Relaxed structures: P6/mmm ThNi2(10-11) on Pnma NiSi(001)

5 cells of ThNi2(10-11) on 6 of NiSi(001), with [10-1-2] along [100]; the film is strained by −0.8% and −1.8% in the plane and +2.3% along its normal. The learned potential PET-MAD placed the film on the substrate, for up to three pairs of terminations. DFT then relaxed up to 6 Å on each side of the interface, with the rest of the substrate held and the rest of the film rigid, and the same atoms of each slab alone.

The interface (110 Ni, 60 Si and 25 Th atoms), relaxed in r2SCAN+rVV10:
195
Lattice="0 10.218 0 -9.9855 -5.109 0 0 0 38.4" pbc="T T F"
Si -7.488 0.936 6.811
Si -4.159 0.936 6.811
Si -0.831 0.936 6.811
Si -7.488 6.045 6.811
Si -4.159 6.045 6.811
Si -0.831 6.045 6.811
Ni -9.154 -2.687 7.228
Ni -5.825 -2.687 7.228
Ni -9.154 2.422 7.228
Ni -5.825 2.422 7.228
Ni -2.497 2.421 7.228
Ni -2.497 7.53 7.228
Ni -9.153 -0.087 7.891
Ni -5.824 -0.087 7.891
Ni -2.496 -0.087 7.891
Ni -9.153 5.022 7.891
Ni -5.824 5.022 7.891
Ni -2.496 5.022 7.891
Si -7.489 -1.646 8.366
Si -4.161 -1.646 8.366
Si -7.489 3.463 8.366
Si -4.161 3.463 8.366
Si -0.832 3.463 8.366
Si -0.832 8.572 8.366
Si -9.153 -3.497 9.383
Si -9.153 1.612 9.383
Si -5.825 1.612 9.383
Si -2.496 1.612 9.383
Si -5.825 6.721 9.383
Si -2.496 6.721 9.383
Ni -7.489 0.024 9.938
Ni -4.161 0.024 9.938
Ni -0.832 0.024 9.938
Ni -7.489 5.133 9.938
Ni -4.161 5.133 9.938
Ni -0.832 5.133 9.938
Ni -7.489 -2.51 10.599
Ni -7.489 2.599 10.599
Ni -4.161 2.599 10.599
Ni -0.832 2.599 10.599
Ni -4.161 7.708 10.599
Ni -0.832 7.708 10.599
Si -9.153 -0.916 11.195
Si -5.824 -0.916 11.195
Si -2.496 -0.916 11.195
Si -9.153 4.193 11.195
Si -5.824 4.193 11.195
Si -2.496 4.193 11.195
Si -7.489 0.914 12.11
Si -4.161 0.914 12.11
Si -0.832 0.914 12.11
Si -7.489 6.023 12.11
Si -4.161 6.023 12.11
Si -0.832 6.023 12.11
Ni -9.153 -2.595 12.698
Ni -5.825 -2.595 12.698
Ni -9.153 2.513 12.698
Ni -5.825 2.513 12.698
Ni -2.496 2.513 12.698
Ni -2.496 7.622 12.698
Ni -9.153 -0.041 13.381
Ni -5.825 -0.041 13.381
Ni -2.496 -0.041 13.381
Ni -9.153 5.068 13.381
Ni -5.825 5.068 13.381
Ni -2.496 5.068 13.381
Si -7.489 -1.64 13.97
Si -4.161 -1.64 13.97
Si -7.489 3.469 13.97
Si -4.161 3.469 13.97
Si -0.832 3.469 13.97
Si -0.832 8.578 13.97
Si -9.171 -3.471 14.895
Si -9.179 1.629 14.901
Si -5.803 1.628 14.902
Si -2.498 1.633 14.904
Si -5.811 6.746 14.893
Si -2.499 6.742 14.905
Ni -7.494 0.02 15.459
Ni -4.147 0.029 15.509
Ni -0.836 0.022 15.515
Ni -4.163 5.13 15.514
Ni -0.846 5.137 15.511
Ni -7.49 5.18 15.451
Ni -7.489 -2.484 16.115
Ni -7.49 2.58 16.093
Ni -4.144 2.578 16.173
Ni -0.839 2.564 16.178
Ni -4.159 7.675 16.177
Ni -0.849 7.687 16.173
Si -9.11 4.183 16.735
Si -5.872 4.181 16.736
Si -9.184 -0.954 16.767
Si -2.51 -0.954 16.78
Si -5.799 -0.948 16.766
Si -2.488 4.159 16.782
Si -7.491 0.85 17.606
Si -7.49 6.251 17.724
Si -0.752 0.86 17.776
Si -4.188 1.026 17.846
Si -4.245 5.969 17.774
Si -0.812 6.135 17.846
Ni -8.968 2.488 18.206
Ni -6.017 2.489 18.206
Ni -2.386 2.498 18.347
Ni -2.621 7.605 18.348
Ni -9.322 -2.581 18.374
Ni -5.656 -2.579 18.374
Ni -9.081 -0.069 18.891
Ni -5.899 -0.066 18.892
Ni -2.481 -0.063 18.872
Ni -8.88 5.018 18.901
Ni -6.102 5.02 18.901
Ni -2.516 5.046 18.876
Si -4.365 3.657 19.218
Si -0.633 8.768 19.218
Si -7.489 -1.611 19.369
Si -4.086 -1.364 19.714
Si -0.915 3.737 19.71
Si -7.492 3.411 19.825
Ni -2.967 3.296 20.806
Ni -2.038 8.404 20.801
Ni -9.098 -1.841 20.916
Ni -5.885 -1.835 20.925
Ni -7.495 -0.045 21.182
Th -1.23 1.091 21.249
Th -9.969 1.308 21.226
Th -5.012 1.314 21.233
Th -3.773 6.204 21.248
Ni -9.475 4.049 21.272
Ni -5.516 4.056 21.273
Th -7.496 6.147 21.321
Ni -7.484 2.307 21.716
Ni -3.817 -0.989 22.019
Ni -1.177 4.11 22.012
Ni -9.441 -4.653 23.337
Ni -5.55 5.584 23.341
Ni -7.498 0.643 23.439
Ni -3.39 0.658 23.631
Ni -1.612 5.761 23.61
Th -9.367 -1.485 23.895
Th -5.62 -1.483 23.899
Th -3.497 3.606 23.854
Th -1.506 8.704 23.853
Th -7.495 3.618 23.979
Ni -1.325 1.512 24.338
Ni -3.659 6.615 24.348
Ni -7.496 -3.705 24.396
Ni -9.508 1.434 24.393
Ni -5.48 1.44 24.393
Ni -7.506 -2.01 26.078
Ni -9.503 3.099 26.078
Ni -5.509 3.099 26.078
Ni -1.515 3.099 26.078
Ni -3.512 8.207 26.078
Th -9.503 -4.158 26.525
Th -7.506 0.951 26.525
Th -3.512 0.951 26.525
Th -5.509 6.06 26.525
Th -1.514 6.06 26.525
Ni -9.503 -1.196 26.972
Ni -5.509 -1.196 26.972
Ni -7.506 3.913 26.972
Ni -3.512 3.913 26.972
Ni -1.515 9.021 26.972
Ni -9.473 0.392 28.695
Ni -5.479 0.392 28.695
Ni -1.485 0.392 28.695
Ni -7.476 5.501 28.695
Ni -3.482 5.501 28.695
Th -7.489 -1.797 29.04
Th -9.486 3.312 29.04
Th -5.492 3.312 29.04
Th -1.498 3.312 29.04
Th -3.495 8.421 29.04
Ni -9.473 -3.985 29.726
Ni -7.476 1.124 29.726
Ni -3.482 1.124 29.726
Ni -5.479 6.233 29.726
Ni -1.485 6.233 29.726
Ni -9.485 -2.185 31.282
Ni -5.491 -2.185 31.282
Ni -7.488 2.924 31.282
Ni -3.494 2.924 31.282
Ni -1.497 8.033 31.282
Ni -7.486 -1.026 31.697
Ni -3.492 -1.026 31.697
Th -9.478 0.884 31.711
Th -5.483 0.884 31.711
Th -1.489 0.884 31.711
Ni -9.483 4.083 31.697
Ni -5.489 4.083 31.697
Ni -1.495 4.083 31.697
Th -7.481 5.993 31.711
Th -3.486 5.993 31.711

The strained slab of P6/mmm ThNi2(10-11) alone (50 Ni and 25 Th atoms), relaxed in r2SCAN+rVV10:
75
Lattice="0 10.218 0 -9.9855 -5.109 0 0 0 24" pbc="T T F"
Ni -9.463 -2.229 6.798
Ni -5.466 -2.229 6.798
Th -9.464 1.012 6.766
Th -5.466 1.011 6.765
Th -1.474 1.015 6.767
Ni -7.464 2.875 6.801
Ni -3.471 2.883 6.796
Th -7.465 6.12 6.765
Th -3.471 6.123 6.767
Ni -1.472 7.992 6.796
Ni -7.468 -1.018 7.187
Ni -3.474 -1.012 7.184
Ni -9.463 4.094 7.185
Ni -5.473 4.094 7.184
Ni -1.478 4.096 7.184
Ni -9.473 -4.316 8.76
Ni -7.475 0.795 8.757
Ni -3.481 0.793 8.762
Ni -5.478 5.901 8.761
Ni -1.484 5.902 8.763
Th -9.477 -1.457 9.409
Th -5.484 -1.457 9.409
Th -7.481 3.654 9.41
Th -3.487 3.652 9.408
Th -1.488 8.761 9.408
Ni -7.472 -3.644 9.841
Ni -9.468 1.464 9.841
Ni -5.476 1.464 9.841
Ni -1.48 1.464 9.842
Ni -3.479 6.573 9.842
Ni -7.495 -2.016 11.556
Ni -9.492 3.093 11.556
Ni -5.497 3.093 11.556
Ni -1.503 3.093 11.556
Ni -3.5 8.202 11.556
Th -9.492 -4.164 12.002
Th -7.495 0.945 12.002
Th -3.5 0.945 12.002
Th -5.497 6.054 12.002
Th -1.503 6.054 12.002
Ni -9.492 -1.202 12.45
Ni -5.498 -1.202 12.45
Ni -7.495 3.907 12.45
Ni -3.501 3.907 12.45
Ni -1.503 9.016 12.45
Ni -9.462 0.386 14.173
Ni -5.468 0.386 14.173
Ni -1.474 0.386 14.173
Ni -7.465 5.495 14.173
Ni -3.471 5.495 14.173
Th -7.478 -1.803 14.517
Th -9.475 3.306 14.517
Th -5.481 3.306 14.517
Th -1.487 3.306 14.517
Th -3.484 8.415 14.517
Ni -9.462 -3.991 15.203
Ni -7.465 1.118 15.203
Ni -3.471 1.118 15.203
Ni -5.468 6.227 15.203
Ni -1.474 6.227 15.203
Ni -9.474 -2.191 16.76
Ni -5.48 -2.191 16.76
Ni -7.477 2.918 16.76
Ni -3.483 2.918 16.76
Ni -1.486 8.027 16.76
Ni -7.475 -1.032 17.175
Ni -3.481 -1.032 17.175
Th -9.466 0.878 17.189
Th -5.472 0.878 17.189
Th -1.478 0.878 17.189
Ni -9.472 4.077 17.175
Ni -5.478 4.077 17.175
Ni -1.484 4.077 17.175
Th -7.469 5.987 17.189
Th -3.475 5.987 17.189
